Relaxed structures from a DFT study of a free-standing (101) film of 5 cation layers cut from tetragonal (P42/nmc) ZrO2; indexed on a 3.6 × 3.6 × 5.2 Å cell, with 1 NH3 taken up on each face per 45 Å² cell

They can include metastable forms, forms that only their symmetry keeps from distorting, and reference structures, such as a clean host or a free molecule. Many lattices were held, and may come from another functional. Learned potentials proposed many of the starting structures, and made any amorphous part.

A film (6 H, 2 N, 40 O and 20 Zr atoms), relaxed in r2SCAN+rVV10:
68
Lattice="7.1895 0 0 3.5947 6.3247 0 0 0 31.3" pbc="T T F"
H 1.3 0.853 6.996
H 2.216 2.24 6.978
N 2.054 1.358 7.449
H 2.91 0.784 7.459
O 4.05 0.004 8.705
O 7.147 0.194 8.947
O 5.384 3.822 8.978
O 9.015 3.686 9.123
Zr 3.638 4.596 9.708
Zr 7.193 4.631 9.741
Zr 5.356 1.213 9.82
Zr 1.641 1.52 9.756
O 3.576 2.167 10.315
O 7.109 2.367 10.347
O 5.547 5.934 10.572
O 9.004 5.762 10.754
O 3.754 4.38 11.74
O 7.16 4.43 11.856
O 5.382 1.632 12.08
O 1.74 1.692 12.07
Zr 3.57 2.518 12.645
Zr 5.389 5.671 12.649
Zr 7.14 2.547 12.688
Zr 8.943 5.694 12.787
O 7.185 0.18 13.29
O 3.564 0.259 13.294
O 5.39 3.789 13.587
O 9.044 3.798 13.561
O 7.202 2.345 14.752
O 3.592 2.358 14.756
O 5.396 5.925 15.065
O 8.965 5.955 15.061
Zr 3.569 0.498 15.649
Zr 7.198 0.465 15.643
Zr 9.008 3.604 15.646
Zr 5.38 3.637 15.652
O 3.587 4.503 16.229
O 7.208 4.472 16.234
O 1.796 1.744 16.539
O 5.374 1.758 16.544
O 3.533 0.305 17.735
O 7.188 0.314 17.708
O 9.017 3.843 18.002
O 5.393 3.925 18.005
Zr 7.232 4.733 18.507
Zr 5.44 1.555 18.607
Zr 3.596 4.758 18.648
Zr 1.82 1.585 18.651
O 3.651 2.41 19.227
O 7.198 2.473 19.214
O 9.014 5.998 19.439
O 5.227 6.05 19.557
O 7.17 4.67 20.541
O 3.434 4.493 20.724
O 5.473 1.735 20.95
O 1.813 1.937 20.982
Zr 3.75 2.581 21.539
Zr 7.224 2.896 21.477
Zr 5.347 5.835 21.589
Zr 8.983 5.798 21.556
O 3.564 0.419 22.174
O 7.196 0.277 22.322
O 5.433 3.91 22.346
O 8.526 4.102 22.594
N 3.342 2.751 23.846
H 2.486 3.325 23.838
H 3.182 1.871 24.322
H 4.098 3.258 24.292

A film (6 H, 2 N, 40 O and 20 Zr atoms), relaxed in r2SCAN+rVV10:
68
Lattice="7.1895 0 0 3.5947 6.3247 0 0 0 31.3" pbc="T T F"
H 5.794 0.8 6.975
H 4.855 2.146 6.985
N 5.161 1.355 7.539
H 3.767 0.412 7.981
O 6.681 6.318 8.591
O 7.273 0.214 9.021
O 9.025 3.743 9.059
O 5.364 3.727 9.164
Zr 5.545 1.531 9.614
Zr 3.585 4.625 9.708
Zr 7.207 4.58 9.808
Zr 1.802 1.349 9.857
O 3.643 2.134 10.326
O 7.238 2.415 10.345
O 8.788 5.951 10.536
O 5.509 5.833 10.725
O 3.507 4.434 11.731
O 7.245 4.431 11.88
O 1.792 1.693 12.054
O 5.45 1.67 12.155
Zr 3.63 2.537 12.649
Zr 8.983 5.731 12.633
Zr 7.21 2.549 12.723
Zr 5.423 5.702 12.755
O 7.218 0.21 13.291
O 3.599 0.282 13.281
O 5.35 3.822 13.565
O 9.029 3.828 13.579
O 3.611 2.38 14.756
O 7.183 2.377 14.768
O 8.992 5.984 15.045
O 5.423 5.957 15.07
Zr 3.617 0.521 15.647
Zr 7.203 0.484 15.649
Zr 9.026 3.649 15.627
Zr 5.396 3.657 15.667
O 3.606 4.534 16.227
O 7.223 4.506 16.232
O 1.806 1.783 16.536
O 5.381 1.78 16.551
O 3.553 0.334 17.735
O 7.197 0.34 17.71
O 9.03 3.878 18.013
O 5.408 3.953 17.993
Zr 7.243 4.764 18.51
Zr 1.835 1.62 18.634
Zr 5.453 1.58 18.622
Zr 3.609 4.784 18.653
O 3.663 2.445 19.225
O 7.211 2.5 19.216
O 9.03 6.027 19.449
O 5.248 6.08 19.551
O 7.184 4.696 20.543
O 3.458 4.526 20.728
O 5.482 1.771 20.949
O 1.828 1.966 20.987
Zr 3.76 2.615 21.544
Zr 7.239 2.921 21.48
Zr 8.996 5.828 21.563
Zr 5.361 5.865 21.584
O 3.581 0.446 22.176
O 7.209 0.314 22.319
O 5.45 3.942 22.352
O 8.549 4.129 22.594
N 3.359 2.774 23.853
H 2.503 3.346 23.85
H 3.203 1.891 24.325
H 4.116 3.279 24.298

A film (6 H, 2 N, 40 O and 20 Zr atoms), relaxed in r2SCAN+rVV10:
68
Lattice="7.1895 0 0 3.5947 6.3247 0 0 0 31.2" pbc="T T F"
H 2.054 2.293 7.001
O 1.943 1.471 7.483
H 3.521 0.413 7.653
H 8.507 5.886 7.656
N 7.812 6.31 8.27
O 7.099 0.189 8.94
O 5.367 3.669 8.959
O 9.037 3.753 9
Zr 1.66 1.504 9.454
Zr 3.634 4.591 9.579
Zr 5.413 1.376 9.723
Zr 7.199 4.557 9.699
O 3.543 2.098 10.197
O 7.199 2.419 10.22
O 5.643 5.936 10.366
O 8.818 5.835 10.608
O 3.699 4.427 11.591
O 7.117 4.412 11.778
O 5.422 1.698 11.925
O 1.756 1.636 12.038
Zr 3.578 2.52 12.528
Zr 5.419 5.719 12.501
Zr 7.194 2.528 12.603
Zr 8.972 5.697 12.621
O 7.177 0.193 13.164
O 3.61 0.278 13.152
O 9.043 3.807 13.423
O 5.329 3.82 13.466
O 3.569 2.364 14.634
O 7.194 2.366 14.643
O 5.408 5.964 14.913
O 8.973 5.956 14.945
Zr 3.585 0.508 15.526
Zr 7.203 0.469 15.524
Zr 9.015 3.628 15.524
Zr 5.382 3.655 15.513
O 3.599 4.525 16.099
O 7.202 4.492 16.106
O 1.788 1.765 16.422
O 5.367 1.777 16.414
O 3.536 0.323 17.61
O 7.18 0.328 17.584
O 5.392 3.939 17.89
O 9.017 3.872 17.867
Zr 7.228 4.752 18.384
Zr 1.817 1.605 18.524
Zr 5.436 1.578 18.482
Zr 3.596 4.775 18.529
O 3.643 2.433 19.101
O 7.2 2.491 19.089
O 9.013 6.02 19.322
O 5.227 6.072 19.43
O 7.165 4.687 20.417
O 3.44 4.516 20.604
O 5.468 1.763 20.823
O 1.811 1.957 20.864
Zr 3.746 2.604 21.419
Zr 7.222 2.914 21.356
Zr 8.98 5.822 21.435
Zr 5.344 5.855 21.464
O 3.564 0.439 22.051
O 7.193 0.304 22.197
O 5.433 3.933 22.23
O 8.529 4.123 22.467
N 3.337 2.769 23.725
H 2.481 3.343 23.716
H 3.176 1.888 24.199
H 4.092 3.275 24.174
